Relaxed structures from a DFT study of the aqueous cleavage of the Si-O bond of Si(OH)3-OAl(OH)2(H2O) (a cluster model of a silicate of Al) by H3PO4; 3 further explicit waters

They can include metastable forms and fragments. Learned potentials proposed many of the starting structures.

The reactants' complex (1 Al, 16 H, 14 O, 1 P and 1 Si atoms, singlet), relaxed in B3LYP-D4 in a continuum of water:
33
pbc="F F F"
O -0.575 2.259 0.28
Al 0.211 1.413 1.687
O 0.702 2.505 2.927
O 1.645 0.59 0.905
O -0.89 0.218 2.267
Si -1.497 -1.235 1.951
O -2.92 -1.353 2.757
O -0.538 -2.468 2.432
O -1.711 -1.422 0.319
O -0.516 -0.125 -2.866
P 0.759 -0.632 -2.262
O 0.452 -1.798 -1.21
O 1.668 -1.383 -3.344
O 1.68 0.393 -1.635
O 1.891 -2.03 1.188
O 1.05 3.02 -1.571
O -2.248 0.806 -1.09
H -1.293 1.75 -0.222
H 1.369 3.176 2.731
H 1.857 -0.349 1.181
H 1.673 0.554 -0.122
H -3.427 -2.174 2.681
H 0.381 -2.455 2.076
H -2.093 -0.644 -0.162
H -1.677 0.511 -1.856
H -0.38 -1.672 -0.664
H 1.188 -2.027 -3.892
H 1.621 -2.155 0.252
H 2.724 -2.512 1.304
H 0.611 3.342 -2.373
H 1.326 2.089 -1.771
H 0.032 2.657 -0.438
H -3.076 1.151 -1.456

The products' complex (1 Al, 16 H, 14 O, 1 P and 1 Si atoms, singlet), relaxed in B3LYP-D4 in a continuum of water:
33
pbc="F F F"
O -4.178 0.069 -2.188
Al -2.575 0.393 -1.64
O -2.018 -0.634 -0.256
O -2.491 2.038 -0.862
O -1.369 0.162 -2.875
Si 1.902 -0.155 -1.012
O 1.198 -0.071 -2.456
O 3.493 0.046 -1.326
O 1.59 -1.587 -0.288
O -0.437 2.721 0.357
P 0.341 1.611 1.015
O 1.193 2.247 2.176
O -0.488 0.442 1.507
O 1.437 1.067 -0.004
O 1.172 -1.508 2.346
O 2.806 0.499 3.26
O -0.792 -2.838 -0.815
H -4.922 0.201 -1.585
H -1.441 -0.214 0.477
H -2.991 2.793 -1.209
H -1.627 2.372 -0.349
H 0.202 0.009 -2.58
H 4.129 -0.049 -0.602
H 1.518 -1.637 0.705
H 0.815 -2.281 2.809
H 1.829 1.604 2.638
H -0.886 -3.083 -1.748
H 0.416 -0.884 2.198
H -1.59 -1.53 -0.488
H 2.308 -0.331 3.067
H 2.86 0.551 4.227
H -1.533 0.471 -3.776
H 0.129 -2.494 -0.725

An intermediate (1 Al, 16 H, 14 O, 1 P and 1 Si atoms, singlet), relaxed in B3LYP-D4 in a continuum of water:
33
pbc="F F F"
O -0.719 1.559 1.112
Al 0.545 0.243 1.328
O 2.108 1.036 1.265
O 0.083 -0.513 2.831
O 0.49 -0.794 -0.069
Si 0.08 -0.818 -1.636
O -1.879 -1.297 -1.09
O -0.622 0.524 -2.322
O -0.037 -2.292 -2.375
O 4.13 -0.643 -2.781
P 3.098 -0.434 -1.744
O 3.128 -1.624 -0.676
O 3.351 0.896 -0.949
O 1.648 -0.399 -2.304
O -2.961 0.246 0.816
O -0.143 2.922 -1.028
O -2.543 -1.059 3.094
H -0.52 2.181 0.334
H 2.383 1.683 1.927
H 0.641 -1.22 3.184
H -1.564 -0.876 3.075
H -1.979 -2.222 -0.817
H -1.59 0.535 -2.342
H 0.741 -2.536 -2.897
H 2.32 -1.617 -0.118
H 0.798 3.161 -1.039
H 2.862 0.994 -0.044
H -2.302 -0.745 -0.373
H -3.846 0.622 0.693
H -1.653 1.205 0.987
H -0.22 2.144 -1.629
H -2.961 -0.238 1.692
H -2.87 -0.624 3.896

An intermediate (1 Al, 16 H, 14 O, 1 P and 1 Si atoms, singlet), relaxed in B3LYP-D4 in a continuum of water:
33
pbc="F F F"
O -1.078 2.117 -1.838
Al -1.198 2.57 -0.138
O -2.328 3.868 0.067
O 0.394 2.749 0.605
O -1.76 1.05 0.712
Si -0.855 -0.494 1.13
O 0.007 -2.083 1.595
O 0.381 0.317 1.833
O -2.241 -1.03 1.844
O -0.143 -0.034 -2.77
P 0.278 -1.081 -1.692
O 0.225 -2.481 -2.183
O 1.728 -0.727 -1.199
O -0.704 -0.844 -0.498
O -0.516 -4.056 -0.029
O 2.577 -2.055 1.139
O 2.378 1.694 -0.834
H -0.972 2.824 -2.491
H -2.429 4.269 0.941
H 0.609 3.561 1.084
H 1.659 2.145 -0.308
H -0.262 -2.887 1.035
H 0.46 1.271 1.592
H -2.207 -1.899 2.27
H -0.522 0.865 -2.392
H -2.723 0.925 0.738
H 2.487 -1.588 0.28
H -1.45 -4.306 -0.097
H -0.302 -3.598 -0.878
H 3.101 -1.462 1.699
H 1.017 -2.048 1.529
H 1.965 0.277 -1.07
H 2.423 2.171 -1.677
